Relaxed structures from a DFT study of an adatom of W on free-standing monolayer 2H-WS2

They can include metastable forms and reference structures, such as a clean host or a free molecule. Learned potentials proposed many of the starting structures, and made any amorphous part.

A slab (S72W37, charge +1, net moment 5 μB), relaxed in HSE06:
109
Lattice="18.9535 0 0 -9.4768 16.4142 0 0 0 19" pbc="T T F"
S 3.158 1.823 7.243
S 6.315 1.826 7.219
S 9.478 1.826 7.209
S 12.64 1.826 7.219
S 15.797 1.823 7.243
S -1.58 4.549 7.233
S 1.581 4.549 7.233
S 4.739 4.555 7.219
S 7.898 4.559 7.208
S 11.057 4.56 7.208
S 14.216 4.556 7.219
S -3.159 7.293 7.21
S 0 7.288 7.215
S 3.16 7.293 7.21
S 6.32 7.294 7.208
S 9.477 7.295 7.208
S 12.635 7.295 7.208
S -4.741 10.032 7.211
S -1.58 10.031 7.207
S 1.581 10.03 7.207
S 4.741 10.032 7.21
S 7.901 10.033 7.219
S 11.053 10.033 7.219
S -6.327 12.771 7.233
S -3.165 12.771 7.215
S 0.001 12.768 7.207
S 3.166 12.771 7.215
S 6.328 12.771 7.233
S 9.477 12.768 7.243
S -4.746 15.508 7.233
S -1.58 15.504 7.211
S 1.582 15.504 7.211
S 4.748 15.509 7.233
S 0.001 1.802 7.299
S -7.916 15.513 7.299
S 7.917 15.513 7.299
W 3.18 0.013 8.814
W 6.326 0.002 8.778
W 9.478 0.002 8.768
W 12.629 0.002 8.778
W 15.775 0.013 8.814
W 1.602 2.747 8.814
W 4.747 2.74 8.789
W 7.901 2.738 8.77
W 11.054 2.738 8.77
W 14.208 2.741 8.789
W 17.353 2.748 8.814
W -3.164 5.478 8.778
W 0.001 5.473 8.786
W 3.165 5.477 8.778
W 6.322 5.473 8.77
W 9.477 5.471 8.766
W 12.633 5.473 8.77
W -4.739 8.207 8.767
W -1.58 8.208 8.768
W 1.581 8.208 8.768
W 4.74 8.206 8.767
W 7.898 8.203 8.77
W 11.056 8.204 8.77
W -6.315 10.936 8.778
W -3.158 10.942 8.768
W 0 10.943 8.764
W 3.159 10.942 8.768
W 6.316 10.935 8.778
W 9.477 10.934 8.789
W -4.737 13.678 8.787
W -1.578 13.679 8.768
W 1.579 13.679 8.768
W 4.738 13.678 8.787
W 7.899 13.654 8.814
W 11.056 13.654 8.814
W 0 0 8.872
S 6.335 1.827 10.337
S 9.478 1.825 10.328
S 12.621 1.827 10.337
S 4.75 4.572 10.337
S 7.902 4.562 10.327
S 11.053 4.562 10.327
S 14.205 4.572 10.337
S -3.161 7.305 10.329
S 0 7.306 10.331
S 3.162 7.304 10.329
S 6.319 7.295 10.327
S 9.477 7.291 10.327
S 12.636 7.295 10.328
S -4.731 10.024 10.329
S -1.577 10.032 10.325
S 1.578 10.032 10.325
S 4.732 10.024 10.329
S 7.892 10.015 10.337
S 11.062 10.016 10.337
S -3.149 12.761 10.331
S 0.001 12.764 10.325
S 3.15 12.761 10.331
S -1.569 15.5 10.33
S 1.571 15.5 10.33
S 3.186 1.839 10.367
S 15.77 1.839 10.368
S 0.001 1.939 10.425
S -1.592 4.591 10.35
S 1.593 4.591 10.35
S -6.297 12.74 10.351
S 6.298 12.739 10.351
S 9.477 12.737 10.368
S -7.798 15.446 10.425
S 7.798 15.444 10.426
S -4.704 15.498 10.351
S 4.705 15.498 10.351
W -0.001 0.003 11.793

A slab (S72W37, charge +1, net moment 3 μB), relaxed in HSE06:
109
Lattice="18.9535 0 0 -9.4768 16.4142 0 0 0 19" pbc="T T F"
S 6.325 1.828 7.335
S 9.489 1.828 7.338
S 4.745 4.563 7.336
S 7.908 4.566 7.334
S 3.16 7.3 7.334
S 6.328 7.303 7.338
S -1.586 10.027 7.345
S 1.579 10.032 7.339
S 4.744 10.039 7.348
S 0.001 12.765 7.339
S -1.574 15.5 7.334
S 1.59 15.503 7.348
S -0.007 1.839 7.416
S 3.163 1.826 7.358
S 12.654 1.828 7.375
S 15.795 1.789 7.441
S -1.59 4.537 7.391
S 14.22 4.547 7.379
S 1.58 4.561 7.358
S 11.066 4.562 7.351
S -3.164 7.287 7.36
S -0.007 7.285 7.35
S 9.484 7.303 7.351
S 12.636 7.295 7.36
S -4.748 10.03 7.36
S 7.91 10.044 7.375
S 11.048 10.041 7.379
S -6.342 12.768 7.391
S -3.171 12.765 7.35
S 3.174 12.775 7.365
S 6.338 12.788 7.421
S 9.447 12.784 7.441
S -7.887 15.488 7.416
S -4.737 15.502 7.358
S 4.768 15.509 7.421
S 7.937 15.525 7.583
W 3.196 0.017 8.938
W 6.335 0.004 8.898
W 9.476 0.002 8.895
W 12.617 0.001 8.932
W 4.755 2.745 8.903
W 7.905 2.741 8.892
W 11.054 2.74 8.912
W 1.613 2.759 8.938
W 0.003 5.474 8.924
W 3.171 5.483 8.898
W 6.326 5.475 8.892
W 9.48 5.473 8.903
W 12.634 5.473 8.922
W 15.789 5.477 8.935
W -4.739 8.207 8.919
W -1.581 8.207 8.909
W 1.579 8.207 8.897
W 4.74 8.206 8.896
W 7.9 8.203 8.912
W 11.057 8.205 8.922
W -3.16 10.941 8.909
W -0.003 10.941 8.898
W 3.154 10.938 8.907
W 6.31 10.926 8.932
W 12.638 10.934 8.935
W -4.734 13.679 8.924
W -1.579 13.678 8.897
W 1.573 13.676 8.907
W 0.112 0.064 8.998
W 14.208 2.741 8.962
W 17.352 2.74 8.979
W 9.478 10.934 8.962
W 4.725 13.671 8.962
W 11.049 13.657 8.979
W 15.751 0.002 9.051
W 7.878 13.64 9.051
S 3.204 1.849 10.486
S 6.338 1.831 10.455
S 9.47 1.824 10.458
S 12.605 1.829 10.494
S -1.582 4.597 10.502
S 1.609 4.599 10.476
S 4.754 4.573 10.455
S 7.899 4.56 10.454
S 11.047 4.562 10.471
S 14.203 4.58 10.499
S -3.157 7.309 10.48
S 0.005 7.307 10.468
S 3.163 7.303 10.455
S 6.315 7.289 10.458
S 9.475 7.286 10.471
S 12.636 7.295 10.479
S -4.725 10.025 10.48
S -1.576 10.033 10.463
S 1.572 10.026 10.459
S 4.719 10.008 10.469
S 7.887 10.002 10.494
S 11.068 10.01 10.499
S -6.287 12.745 10.502
S 3.125 12.747 10.483
S 6.256 12.685 10.536
S -3.146 12.765 10.468
S -0.008 12.762 10.458
S -4.689 15.508 10.476
S -1.571 15.502 10.455
S 1.55 15.497 10.469
S 4.636 15.49 10.536
S 15.767 1.853 10.559
S 0.031 1.956 10.562
S 9.489 12.729 10.559
S -7.766 15.463 10.562
S 7.476 15.259 10.891
W 9.281 16.301 11.666

A slab (S72W37, net moment 2 μB), relaxed in HSE06:
109
Lattice="18.9535 0 0 -9.4768 16.4142 0 0 0 19" pbc="T T F"
S 0 2.024 7.599
S 6.327 1.852 7.726
S 9.477 1.855 7.712
S 12.627 1.852 7.726
S 0 12.73 7.721
S -1.564 15.486 7.695
S 1.564 15.486 7.695
S 3.194 1.789 7.773
S 15.76 1.789 7.773
S -1.601 4.56 7.775
S 1.602 4.56 7.775
S 4.75 4.581 7.771
S 7.905 4.608 7.761
S 11.049 4.608 7.761
S 14.204 4.581 7.771
S -3.17 7.29 7.785
S 0 7.269 7.775
S 3.17 7.29 7.785
S 6.342 7.336 7.808
S 12.612 7.336 7.808
S 9.477 7.356 7.824
S -4.754 10.025 7.806
S -1.583 9.999 7.762
S 1.584 9.999 7.762
S 4.754 10.025 7.806
S -3.156 12.736 7.752
S 3.156 12.736 7.752
S -6.314 12.756 7.849
S 6.315 12.756 7.849
S -7.75 15.414 7.782
S 7.75 15.414 7.782
S -4.71 15.486 7.78
S 4.71 15.486 7.78
S 7.944 10.099 7.882
S 11.01 10.099 7.882
S 9.477 12.882 8.02
W 0 0.059 8.926
W 6.379 0.009 9.27
W 9.477 0.005 9.251
W 12.575 0.009 9.27
W 1.607 2.7 9.293
W 4.76 2.743 9.313
W 14.193 2.743 9.313
W 17.347 2.7 9.293
W 7.908 2.757 9.287
W 11.046 2.757 9.287
W 0 5.445 9.33
W 3.168 5.467 9.339
W 6.328 5.488 9.337
W 9.477 5.498 9.34
W 12.626 5.488 9.337
W 15.786 5.467 9.339
W -1.576 8.186 9.334
W 1.577 8.186 9.334
W -3.138 10.927 9.332
W 0 10.922 9.306
W 3.139 10.927 9.332
W -1.56 13.667 9.278
W 1.56 13.667 9.278
W -4.733 8.202 9.359
W 4.734 8.202 9.359
W 7.901 8.239 9.399
W 11.053 8.239 9.399
W -6.295 10.939 9.402
W 6.295 10.939 9.402
W -4.679 13.657 9.353
W 4.679 13.657 9.353
W -6.233 16.398 9.394
W 6.234 16.398 9.394
W 9.477 11.012 9.486
W -7.744 13.709 9.518
W 7.745 13.709 9.518
S 0 1.63 10.768
S 6.354 1.827 10.847
S 9.477 1.821 10.829
S 12.6 1.827 10.847
S 0 12.76 10.846
S -1.537 15.503 10.824
S 1.537 15.503 10.824
S 3.195 1.841 10.886
S 15.759 1.841 10.886
S -1.582 4.513 10.873
S 1.582 4.513 10.873
S 4.754 4.555 10.888
S 7.904 4.555 10.88
S 11.05 4.555 10.88
S 14.2 4.555 10.888
S -3.147 7.279 10.905
S 0 7.266 10.892
S 3.147 7.279 10.905
S 6.31 7.291 10.922
S 9.477 7.295 10.938
S 12.644 7.291 10.922
S -4.69 10.012 10.922
S -1.559 10.015 10.884
S 1.56 10.015 10.884
S 4.691 10.012 10.922
S -3.086 12.755 10.882
S 3.087 12.755 10.882
S -4.563 15.514 10.871
S 4.564 15.514 10.871
S 7.877 10.048 10.988
S 11.077 10.048 10.988
S -6.173 12.707 10.986
S 6.173 12.707 10.986
S 9.477 12.928 11.087
W 9.477 15.59 11.102
S -7.238 15.329 11.401
S 7.239 15.329 11.401

A slab (S72W37), relaxed in HSE06:
109
Lattice="18.9535 0 0 -9.4768 16.4142 0 0 0 19" pbc="T T F"
S -0.001 2.052 7.609
S 9.478 1.863 7.75
S -1.558 15.486 7.729
S 1.56 15.486 7.73
S 3.206 1.797 7.799
S 15.747 1.797 7.802
S 6.335 1.859 7.761
S 12.619 1.859 7.764
S -1.606 4.564 7.812
S 1.605 4.564 7.81
S 4.756 4.591 7.811
S 7.908 4.619 7.807
S 11.047 4.619 7.808
S 14.198 4.591 7.814
S -3.173 7.29 7.831
S 0 7.268 7.817
S 3.172 7.291 7.829
S -1.584 9.994 7.804
S 1.584 9.995 7.804
S -3.151 12.73 7.793
S 0 12.725 7.757
S 3.151 12.731 7.794
S -7.715 15.393 7.835
S 7.715 15.392 7.837
S -4.69 15.479 7.813
S 4.691 15.479 7.815
S 6.348 7.346 7.862
S 12.606 7.345 7.864
S 9.477 7.37 7.883
S -4.757 10.023 7.861
S 4.757 10.024 7.86
S -6.313 12.751 7.913
S 6.313 12.752 7.913
S 7.953 10.116 7.955
S 11.001 10.115 7.956
S 9.477 12.921 8.14
W 0 0.067 8.896
W 6.389 0.012 9.303
W 9.477 0.009 9.286
W 12.565 0.012 9.306
W 1.609 2.696 9.317
W 4.766 2.75 9.346
W 14.188 2.75 9.35
W 17.345 2.696 9.319
W 7.91 2.762 9.326
W 11.044 2.762 9.328
W 0 10.918 9.346
W -1.554 13.666 9.314
W 1.554 13.666 9.314
W 0 5.44 9.367
W 3.169 5.465 9.379
W 6.33 5.494 9.384
W 9.477 5.504 9.391
W 12.624 5.493 9.387
W 15.785 5.466 9.382
W -4.731 8.199 9.412
W -1.575 8.183 9.378
W 1.576 8.183 9.377
W 4.731 8.199 9.41
W -3.133 10.924 9.378
W 3.133 10.924 9.378
W -4.662 13.651 9.399
W 4.662 13.651 9.401
W -6.204 16.412 9.42
W 6.204 16.412 9.423
W 7.902 8.246 9.461
W 11.052 8.246 9.462
W -6.288 10.936 9.467
W 6.288 10.935 9.467
W 9.477 11.028 9.566
W -7.688 13.719 9.638
W 7.688 13.718 9.639
S 0 1.558 10.763
S 3.201 1.847 10.916
S 6.357 1.83 10.882
S 9.476 1.823 10.868
S 12.596 1.83 10.884
S 15.754 1.846 10.918
S -1.578 4.5 10.908
S 1.58 4.499 10.907
S 4.754 4.554 10.928
S 7.904 4.556 10.926
S 11.049 4.556 10.927
S 14.2 4.555 10.931
S 0.001 7.257 10.933
S -1.555 10.011 10.927
S 1.555 10.011 10.927
S -3.068 12.754 10.925
S 0 12.759 10.884
S 3.068 12.754 10.926
S -4.546 15.52 10.909
S -1.531 15.504 10.859
S 1.531 15.504 10.86
S 4.547 15.52 10.911
S -3.141 7.273 10.952
S 3.141 7.272 10.95
S 6.306 7.29 10.976
S 9.477 7.295 10.997
S 12.647 7.291 10.978
S -4.676 10.004 10.977
S 4.676 10.003 10.976
W 9.478 15.474 11.006
S 7.872 10.051 11.057
S 11.081 10.052 11.057
S -6.12 12.687 11.06
S 6.12 12.687 11.061
S 9.477 12.95 11.193
S -7.219 15.342 11.391
S 7.221 15.341 11.391

A slab (S72W37, charge -1, net moment 1 μB), relaxed in r2SCAN+rVV10:
109
Lattice="19.0199 0 0 -9.5099 16.4717 0 0 0 19" pbc="T T F"
S 0 2.102 7.57
S -1.567 15.537 7.747
S 1.569 15.537 7.747
S 3.209 1.792 7.811
S 15.811 1.792 7.811
S 6.351 1.857 7.777
S 9.51 1.862 7.766
S 12.669 1.857 7.777
S -1.613 4.598 7.811
S 1.614 4.598 7.811
S 4.77 4.601 7.822
S 7.934 4.628 7.821
S 11.086 4.628 7.821
S 14.25 4.601 7.822
S -3.184 7.321 7.838
S 0 7.306 7.82
S 3.185 7.322 7.839
S -1.589 10.034 7.816
S 1.591 10.034 7.817
S -3.163 12.774 7.811
S 0.001 12.77 7.773
S 3.164 12.775 7.812
S -4.717 15.526 7.833
S 4.718 15.526 7.834
S 6.368 7.367 7.876
S 9.51 7.389 7.898
S 12.652 7.367 7.875
S -4.773 10.058 7.876
S 4.774 10.059 7.877
S -6.327 12.788 7.918
S 6.328 12.789 7.919
S -7.774 15.444 7.866
S 7.776 15.444 7.867
S 7.973 10.144 7.971
S 11.047 10.144 7.971
S 9.51 12.95 8.149
W 0.002 0.142 8.92
W 6.405 0.006 9.326
W 9.51 0.004 9.308
W 12.616 0.006 9.326
W 1.595 2.722 9.316
W 17.425 2.722 9.316
W 7.935 2.765 9.346
W 11.086 2.765 9.346
W -1.559 13.711 9.336
W 1.56 13.711 9.336
W 4.773 2.753 9.361
W 14.247 2.753 9.361
W 0 5.473 9.372
W 3.179 5.49 9.391
W 6.349 5.507 9.401
W 9.51 5.517 9.408
W 12.671 5.507 9.4
W 15.841 5.49 9.391
W -4.745 8.226 9.427
W -1.58 8.215 9.391
W 1.581 8.215 9.391
W 4.746 8.226 9.428
W -3.143 10.96 9.397
W 0 10.958 9.365
W 3.144 10.96 9.398
W -4.683 13.69 9.423
W 4.683 13.691 9.424
W -6.243 16.448 9.442
W 6.244 16.449 9.442
W 7.927 8.269 9.479
W 11.093 8.269 9.478
W -6.304 10.975 9.49
W 6.305 10.975 9.491
W 9.51 11.057 9.586
W -7.702 13.728 9.66
W 7.703 13.728 9.663
S -0.001 1.614 10.791
S 3.189 1.849 10.926
S 6.369 1.833 10.904
S 9.51 1.826 10.891
S 12.651 1.833 10.904
S 15.831 1.849 10.926
S -1.58 4.523 10.917
S 1.58 4.523 10.917
S 4.764 4.565 10.946
S 7.93 4.566 10.946
S 11.091 4.566 10.946
S 14.257 4.565 10.946
S 0 7.287 10.95
S -1.559 10.045 10.949
S 1.559 10.045 10.95
S 0 12.802 10.909
S -4.574 15.567 10.935
S -1.539 15.556 10.885
S 1.54 15.556 10.885
S 4.575 15.568 10.935
S -3.149 7.298 10.97
S 3.15 7.298 10.97
S 6.327 7.31 10.997
S 9.51 7.316 11.017
S 12.694 7.31 10.996
S -4.69 10.033 11
S 4.691 10.033 11.001
S -3.079 12.795 10.951
S 3.079 12.795 10.952
W 9.51 15.516 10.966
S 7.9 10.078 11.082
S 11.121 10.078 11.081
S -6.136 12.722 11.104
S 6.136 12.722 11.105
S 9.512 12.966 11.19
S -7.265 15.379 11.427
S 7.266 15.382 11.43

A slab (S72W37, charge -1, net moment 3 μB), relaxed in r2SCAN+rVV10:
109
Lattice="19.0199 0 0 -9.5099 16.4717 0 0 0 19" pbc="T T F"
S 0 2.007 7.57
S 6.344 1.854 7.691
S 9.51 1.858 7.677
S 12.676 1.854 7.691
S -1.605 4.58 7.732
S 1.605 4.58 7.732
S 4.761 4.588 7.735
S 7.93 4.617 7.723
S 11.09 4.617 7.723
S 14.259 4.588 7.735
S -3.18 7.314 7.742
S 0 7.301 7.73
S 3.18 7.314 7.742
S -1.589 10.037 7.719
S 1.59 10.037 7.719
S -3.169 12.784 7.713
S 0 12.776 7.681
S 3.169 12.784 7.713
S -4.737 15.543 7.75
S -1.572 15.54 7.659
S 1.573 15.54 7.659
S 4.737 15.543 7.75
S 3.19 1.788 7.753
S 15.83 1.788 7.753
S 6.36 7.354 7.765
S 9.51 7.373 7.779
S 12.66 7.353 7.765
S -4.77 10.06 7.763
S 4.771 10.06 7.763
S 7.96 10.12 7.825
S 11.06 10.12 7.825
S -6.334 12.802 7.797
S 6.334 12.802 7.797
S -7.796 15.483 7.767
S 7.796 15.483 7.767
S 9.51 12.911 7.963
W 0 0.057 8.96
W 6.4 0.008 9.24
W 9.51 0.002 9.219
W 12.621 0.008 9.24
W -1.566 13.713 9.244
W 1.566 13.713 9.244
W 1.582 2.729 9.266
W 4.773 2.748 9.283
W 14.247 2.748 9.283
W 17.438 2.729 9.266
W 7.932 2.761 9.256
W 11.088 2.761 9.256
W 0 5.474 9.29
W 3.174 5.487 9.303
W 6.347 5.503 9.302
W 9.51 5.511 9.303
W 12.673 5.503 9.302
W 15.846 5.487 9.303
W -4.748 8.228 9.319
W -1.582 8.218 9.294
W 1.582 8.218 9.294
W 4.748 8.228 9.32
W -3.151 10.965 9.293
W 0 10.961 9.268
W 3.151 10.965 9.293
W -4.701 13.701 9.319
W 4.702 13.701 9.319
W 7.927 8.263 9.355
W 11.093 8.263 9.355
W -6.32 10.979 9.358
W 6.321 10.98 9.359
W 9.51 11.028 9.422
W -6.268 16.441 9.38
W 6.268 16.441 9.38
W -7.774 13.749 9.473
W 7.775 13.75 9.473
S 0 1.655 10.765
S 6.372 1.831 10.822
S 9.51 1.825 10.802
S 12.648 1.831 10.822
S -1.579 4.542 10.85
S 1.58 4.542 10.85
S 7.931 4.569 10.848
S 11.089 4.569 10.848
S -1.566 10.051 10.849
S 1.566 10.051 10.849
S 0 12.802 10.815
S -4.578 15.559 10.847
S -1.542 15.553 10.796
S 1.543 15.553 10.796
S 4.579 15.559 10.847
S 3.188 1.853 10.857
S 15.832 1.853 10.857
S 4.766 4.569 10.857
S 14.255 4.569 10.857
S -3.156 7.307 10.871
S 0 7.298 10.857
S 3.157 7.307 10.871
S 6.332 7.316 10.887
S 9.51 7.32 10.899
S 12.688 7.316 10.887
S -4.712 10.047 10.885
S 4.712 10.048 10.885
S 7.911 10.082 10.946
S 11.109 10.082 10.946
S -3.101 12.796 10.85
S 3.101 12.797 10.85
S -6.206 12.752 10.955
S 6.206 12.753 10.955
S 9.51 13.004 11.035
W 9.51 15.554 11.116
S -7.261 15.403 11.429
S 7.261 15.405 11.43

A slab (S72W37, charge -1, net moment 5 μB), relaxed in r2SCAN+rVV10:
109
Lattice="19.0199 0 0 -9.5099 16.4717 0 0 0 19" pbc="T T F"
S 3.175 1.829 7.233
S 6.336 1.833 7.222
S 9.509 1.832 7.215
S 12.682 1.833 7.22
S 15.852 1.833 7.235
S -1.581 4.567 7.239
S 1.583 4.556 7.244
S 4.751 4.575 7.229
S 7.923 4.58 7.221
S 11.094 4.58 7.219
S 14.267 4.576 7.225
S -3.167 7.319 7.227
S 0.002 7.309 7.233
S 3.169 7.317 7.229
S 6.34 7.325 7.229
S 9.508 7.328 7.227
S 12.679 7.326 7.225
S -4.757 10.069 7.228
S -1.584 10.062 7.224
S 1.587 10.061 7.226
S 4.758 10.067 7.232
S 7.929 10.076 7.24
S 11.089 10.076 7.239
S -6.352 12.821 7.249
S -3.175 12.811 7.225
S 0.001 12.807 7.219
S 3.177 12.81 7.227
S 6.356 12.819 7.249
S -4.764 15.559 7.233
S -1.586 15.554 7.215
S 1.584 15.554 7.216
S 4.756 15.554 7.229
S -0.005 1.795 7.293
S 9.516 12.824 7.266
S -7.949 15.566 7.3
S 7.944 15.569 7.293
W 3.182 0.022 8.803
W 6.348 0 8.782
W 9.509 -0.001 8.776
W 12.671 0.001 8.782
W 15.826 0.017 8.804
W 1.608 2.718 8.8
W 4.759 2.748 8.795
W 7.926 2.747 8.78
W 11.092 2.747 8.779
W 14.26 2.748 8.791
W 17.414 2.745 8.816
W -3.172 5.492 8.792
W -0.001 5.482 8.802
W 3.17 5.491 8.793
W 6.34 5.492 8.788
W 9.509 5.493 8.784
W 12.678 5.493 8.784
W -4.753 8.236 8.788
W -1.583 8.235 8.789
W 1.586 8.234 8.791
W 4.753 8.235 8.793
W 7.924 8.238 8.794
W 11.095 8.237 8.792
W -6.336 10.978 8.799
W -3.166 10.98 8.787
W 0.001 10.979 8.785
W 3.169 10.979 8.79
W 6.336 10.979 8.802
W 9.51 10.982 8.812
W -7.919 13.721 8.84
W -4.752 13.727 8.799
W -1.583 13.725 8.781
W 1.584 13.724 8.782
W 4.753 13.728 8.798
W 7.93 13.723 8.827
W 9.506 16.466 8.873
S 6.349 1.831 10.348
S 9.51 1.829 10.34
S 12.669 1.832 10.346
S 7.927 4.575 10.346
S 11.093 4.575 10.344
S 0 12.811 10.345
S -1.579 15.555 10.343
S 1.578 15.556 10.342
S 3.187 1.836 10.384
S 15.83 1.837 10.376
S -1.596 4.587 10.367
S 1.592 4.564 10.36
S 4.759 4.579 10.354
S 14.257 4.579 10.351
S -3.17 7.323 10.352
S 0.001 7.319 10.355
S 3.168 7.32 10.357
S 6.339 7.319 10.354
S 9.51 7.318 10.351
S 12.681 7.32 10.35
S -4.746 10.062 10.353
S -1.582 10.066 10.35
S 1.583 10.066 10.352
S 4.748 10.062 10.358
S 7.92 10.06 10.365
S 11.099 10.059 10.363
S -6.314 12.793 10.375
S -3.16 12.81 10.35
S 3.163 12.811 10.351
S 6.325 12.803 10.373
S 9.509 12.802 10.397
S -4.732 15.561 10.355
S 4.727 15.559 10.358
S -0.04 1.875 10.508
S -7.791 15.495 10.544
S 7.826 15.552 10.473
W 9.513 16.436 11.785

A slab (S72W37, charge -1, net moment 3 μB), relaxed in HSE06:
109
Lattice="18.9535 0 0 -9.4768 16.4142 0 0 0 19" pbc="T T F"
S 0 1.998 7.583
S 6.321 1.849 7.693
S 12.633 1.849 7.694
S 9.477 1.853 7.678
S -1.598 4.564 7.732
S 1.599 4.564 7.732
S 4.745 4.573 7.736
S 7.902 4.602 7.723
S 11.052 4.602 7.723
S 14.209 4.573 7.736
S -3.169 7.29 7.741
S 0 7.278 7.728
S 3.169 7.289 7.741
S -1.584 10.005 7.717
S 1.584 10.005 7.717
S -3.158 12.741 7.714
S 0 12.735 7.682
S 3.158 12.741 7.714
S -1.567 15.489 7.661
S 1.568 15.489 7.661
S 3.179 1.781 7.759
S 15.775 1.781 7.759
S 6.338 7.329 7.763
S 9.477 7.349 7.778
S 12.616 7.329 7.763
S -4.754 10.027 7.762
S 4.754 10.027 7.762
S 7.933 10.088 7.826
S 11.021 10.088 7.826
S -6.313 12.761 7.804
S 6.313 12.761 7.804
S -7.766 15.428 7.779
S 7.766 15.428 7.779
S -4.723 15.491 7.755
S 4.723 15.491 7.755
S 9.477 12.872 7.97
W 0 0.054 8.977
W 6.377 0.01 9.238
W 9.477 0.004 9.216
W 12.577 0.01 9.238
W -1.56 13.667 9.24
W 1.56 13.667 9.24
W 1.58 2.725 9.266
W 4.757 2.741 9.281
W 14.197 2.741 9.281
W 17.374 2.726 9.266
W 7.905 2.753 9.252
W 11.049 2.753 9.252
W 0 5.458 9.285
W 3.163 5.469 9.298
W 6.325 5.486 9.297
W 9.477 5.494 9.298
W 12.629 5.486 9.297
W 15.791 5.469 9.298
W -4.732 8.201 9.313
W -1.576 8.192 9.288
W 1.577 8.192 9.288
W 4.732 8.201 9.313
W 7.899 8.235 9.349
W 11.055 8.235 9.349
W -3.139 10.928 9.288
W 0 10.924 9.263
W 3.139 10.928 9.288
W -4.681 13.655 9.318
W 4.681 13.655 9.318
W -6.296 10.941 9.356
W 6.297 10.94 9.356
W 9.477 10.99 9.42
W -6.243 16.388 9.383
W 6.244 16.388 9.383
W -7.746 13.702 9.478
W 7.747 13.702 9.478
S 0 1.666 10.76
S 6.351 1.827 10.815
S 9.477 1.82 10.793
S 12.603 1.827 10.815
S -1.575 4.534 10.842
S 1.575 4.533 10.842
S 4.75 4.557 10.848
S 7.903 4.555 10.839
S 11.051 4.555 10.839
S 14.204 4.557 10.848
S 0 7.276 10.846
S -1.56 10.017 10.839
S 1.56 10.017 10.839
S -3.087 12.752 10.843
S 0 12.759 10.806
S 3.087 12.752 10.843
S -4.559 15.505 10.843
S -1.537 15.501 10.789
S 1.537 15.501 10.789
S 4.56 15.505 10.843
S 3.179 1.853 10.853
S 15.775 1.853 10.853
S -3.145 7.284 10.86
S 3.146 7.284 10.86
S 6.31 7.292 10.877
S 9.477 7.295 10.888
S 12.644 7.292 10.877
S -4.693 10.012 10.875
S 4.694 10.012 10.875
S 7.882 10.045 10.937
S 11.072 10.045 10.937
S -6.176 12.705 10.948
S 6.177 12.705 10.949
S 9.477 12.953 11.027
W 9.477 15.502 11.136
S -7.225 15.34 11.417
S 7.226 15.34 11.417

A slab (S72W37, charge -2), relaxed in r2SCAN+rVV10:
109
Lattice="19.0199 0 0 -9.5099 16.4717 0 0 0 19" pbc="T T F"
S 0.001 2.159 7.524
S 3.192 1.776 7.836
S 6.341 1.845 7.804
S 12.68 1.845 7.804
S 15.829 1.776 7.836
S 9.511 1.853 7.792
S -1.615 4.633 7.801
S 1.616 4.633 7.801
S 4.767 4.592 7.832
S 7.932 4.613 7.838
S 11.089 4.614 7.839
S 14.254 4.592 7.832
S -3.186 7.335 7.841
S 0.001 7.336 7.816
S 3.187 7.335 7.841
S -1.591 10.052 7.828
S 1.592 10.052 7.827
S -3.169 12.783 7.838
S 0.001 12.782 7.795
S 3.17 12.783 7.838
S -1.575 15.54 7.778
S 1.576 15.54 7.778
S 6.366 7.358 7.886
S 9.511 7.376 7.912
S 12.655 7.358 7.887
S -4.774 10.062 7.893
S 4.775 10.062 7.893
S -6.326 12.783 7.94
S 6.327 12.783 7.94
S -4.742 15.524 7.873
S 4.743 15.524 7.873
S 7.969 10.132 7.992
S 11.053 10.132 7.992
S -7.821 15.433 7.953
S 7.822 15.433 7.953
S 9.511 12.922 8.175
W 0.001 0.262 8.999
W 9.511 0.001 9.337
W -1.566 2.773 9.31
W 1.567 2.773 9.31
W 6.393 0.002 9.359
W 12.628 0.002 9.359
W 4.758 2.748 9.378
W 14.263 2.748 9.378
W 7.93 2.756 9.368
W 11.092 2.756 9.368
W -3.176 5.506 9.393
W 0.001 5.507 9.364
W 3.178 5.506 9.393
W 6.344 5.499 9.412
W 9.511 5.506 9.423
W 12.677 5.499 9.412
W -4.743 8.225 9.437
W -1.58 8.229 9.395
W 1.582 8.229 9.395
W 4.744 8.225 9.436
W -3.143 10.963 9.416
W 0.001 10.967 9.38
W 3.145 10.963 9.416
W -1.561 13.713 9.363
W 1.562 13.713 9.363
W 7.925 8.253 9.492
W 11.096 8.253 9.492
W -6.299 10.967 9.515
W 6.301 10.967 9.515
W -4.69 13.684 9.457
W 4.691 13.684 9.457
W -6.272 16.429 9.484
W 6.273 16.429 9.484
W 9.511 11.033 9.612
W -7.701 13.668 9.709
W 7.702 13.668 9.709
S 0.001 1.746 10.831
S 6.354 1.834 10.926
S 9.511 1.824 10.915
S 12.667 1.834 10.927
S 3.153 1.862 10.932
S 15.868 1.862 10.932
S -1.575 4.562 10.919
S 1.576 4.562 10.918
S 0.001 12.803 10.932
W 9.511 15.444 10.886
S -1.544 15.555 10.914
S 1.546 15.555 10.914
S 4.752 4.565 10.954
S 7.925 4.561 10.961
S 11.096 4.561 10.961
S 14.269 4.565 10.954
S -3.145 7.305 10.976
S 0.001 7.306 10.952
S 3.147 7.305 10.975
S 6.321 7.3 11.007
S 9.511 7.303 11.029
S 12.701 7.3 11.008
S -4.685 10.024 11.017
S -1.557 10.049 10.963
S 1.559 10.049 10.963
S 4.686 10.024 11.017
S -3.077 12.792 10.977
S 3.079 12.792 10.977
S -4.591 15.561 10.97
S 4.592 15.561 10.97
S 7.893 10.052 11.102
S 11.128 10.052 11.102
S -6.12 12.697 11.151
S 6.121 12.696 11.151
S 9.511 12.885 11.221
S -7.291 15.351 11.475
S 7.293 15.351 11.476
